Relaxed crystal structures

Ta3VSb12O32 (P1), relaxed in r2SCAN:
{"group": "P1", "cell": {"a": 9.727, "b": 5.495, "c": 12.808, "alpha": 89.55, "beta": 112.71, "gamma": 90.26}, "sites": [["V", "1a", 0.4968, 0.8658, 0.4903], ["Ta", "1a", -0.0065, 0.1188, -0.0057], ["Ta", "1a", 0.4999, 0.1227, 0.0001], ["Ta", "1a", 0.0012, 0.8762, 0.4996], ["Sb", "1a", 0.623, 0.2016, 0.73], ["Sb", "1a", 0.1438, 0.2251, 0.747], ["Sb", "1a", 0.6425, 0.7785, 0.2481], ["Sb", "1a", 0.1431, 0.7767, 0.2484], ["Sb", "1a", 0.2606, 0.3807, 0.5036], ["Sb", "1a", 0.751, 0.3729, 0.5035], ["Sb", "1a", 0.2536, 0.6186, 0.004], ["Sb", "1a", 0.7533, 0.6183, 0.0017], ["Sb", "1a", 0.3546, 0.2685, 0.2529], ["Sb", "1a", 0.8538, 0.2753, 0.2541], ["Sb", "1a", 0.8483, 0.7278, 0.7538], ["Sb", "1a", 0.3565, 0.7339, 0.7569], ["O", "1a", 0.5788, 0.4013, 0.9552], ["O", "1a", 0.0817, 0.3957, 0.954], ["O", "1a", 0.5803, 0.6244, 0.4537], ["O", "1a", 0.091, 0.6075, 0.4565], ["O", "1a", 0.6083, 0.1068, 0.4511], ["O", "1a", 0.1216, 0.1102, 0.4546], ["O", "1a", 0.6194, 0.896, 0.9536], ["O", "1a", 0.1197, 0.8933, 0.9521], ["O", "1a", 0.1636, 0.0937, 0.1611], ["O", "1a", 0.6626, 0.0995, 0.1603], ["O", "1a", 0.6583, 0.8972, 0.6533], ["O", "1a", 0.1619, 0.901, 0.6614], ["O", "1a", 0.7396, 0.398, 0.6572], ["O", "1a", 0.2557, 0.4027, 0.6627], ["O", "1a", 0.2496, 0.5981, 0.1632], ["O", "1a", 0.7476, 0.6002, 0.1619], ["O", "1a", 0.2558, 0.4252, 0.3479], ["O", "1a", 0.7476, 0.4235, 0.3477], ["O", "1a", 0.7504, 0.5755, 0.8482], ["O", "1a", 0.2574, 0.5692, 0.8498], ["O", "1a", 0.8398, 0.0651, 0.8466], ["O", "1a", 0.3401, 0.0673, 0.8503], ["O", "1a", 0.3461, 0.926, 0.3556], ["O", "1a", 0.8434, 0.9276, 0.3491], ["O", "1a", 0.3796, 0.3269, 0.0598], ["O", "1a", 0.8791, 0.3262, 0.0577], ["O", "1a", 0.3903, 0.6817, 0.5512], ["O", "1a", 0.8803, 0.6597, 0.5532], ["O", "1a", 0.4348, 0.1692, 0.5626], ["O", "1a", 0.9236, 0.1597, 0.5604], ["O", "1a", 0.4284, 0.829, 0.0626], ["O", "1a", 0.9292, 0.828, 0.0626]]}

Ta3VSb12O32 (P1), relaxed in HSEsol:
{"group": "P1", "cell": {"a": 9.639, "b": 5.446, "c": 11.678, "alpha": 89.59, "beta": 90.31, "gamma": 90.3}, "sites": [["V", "1a", 0.2528, 0.8649, 0.4928], ["Ta", "1a", -0.0009, 0.12, 0.0041], ["Ta", "1a", 0.4973, 0.1204, -0.008], ["Ta", "1a", 0.7513, 0.877, 0.4989], ["Sb", "1a", 0.2574, 0.2029, 0.7308], ["Sb", "1a", 0.7719, 0.2261, 0.7487], ["Sb", "1a", 0.5155, 0.7848, 0.2449], ["Sb", "1a", 0.0231, 0.7668, 0.2544], ["Sb", "1a", 0.0088, 0.3806, 0.505], ["Sb", "1a", 0.4998, 0.3715, 0.5033], ["Sb", "1a", 0.2525, 0.617, 0.0023], ["Sb", "1a", 0.7508, 0.6194, 0.0034], ["Sb", "1a", 0.2326, 0.2664, 0.2545], ["Sb", "1a", 0.7241, 0.2746, 0.2528], ["Sb", "1a", 0.4715, 0.7274, 0.7531], ["Sb", "1a", 0.9796, 0.7376, 0.7576], ["O", "1a", 0.1018, 0.3981, 0.9585], ["O", "1a", 0.6062, 0.3959, 0.9496], ["O", "1a", 0.3547, 0.6296, 0.4555], ["O", "1a", 0.8666, 0.6115, 0.4554], ["O", "1a", 0.3799, 0.1114, 0.4513], ["O", "1a", 0.8934, 0.1142, 0.4536], ["O", "1a", 0.1409, 0.892, 0.9553], ["O", "1a", 0.6433, 0.8922, 0.9487], ["O", "1a", 0.0839, 0.0944, 0.1645], ["O", "1a", 0.5829, 0.0967, 0.1573], ["O", "1a", 0.3314, 0.8987, 0.6524], ["O", "1a", 0.8332, 0.9034, 0.6615], ["O", "1a", 0.4096, 0.3992, 0.6565], ["O", "1a", 0.9244, 0.4052, 0.6629], ["O", "1a", 0.1725, 0.5972, 0.1648], ["O", "1a", 0.6605, 0.5977, 0.16], ["O", "1a", 0.0872, 0.4272, 0.35], ["O", "1a", 0.5716, 0.4213, 0.3473], ["O", "1a", 0.3263, 0.5752, 0.8481], ["O", "1a", 0.8352, 0.5691, 0.8503], ["O", "1a", 0.4154, 0.0639, 0.8443], ["O", "1a", 0.916, 0.0669, 0.8515], ["O", "1a", 0.1691, 0.9276, 0.3569], ["O", "1a", 0.6681, 0.9266, 0.3479], ["O", "1a", 0.3519, 0.3265, 0.0572], ["O", "1a", 0.8482, 0.328, 0.0605], ["O", "1a", 0.1163, 0.6821, 0.5515], ["O", "1a", 0.6058, 0.6555, 0.5532], ["O", "1a", 0.1521, 0.169, 0.5641], ["O", "1a", 0.6418, 0.1562, 0.5608], ["O", "1a", 0.3985, 0.8283, 0.0611], ["O", "1a", 0.8938, 0.8294, 0.0647]]}
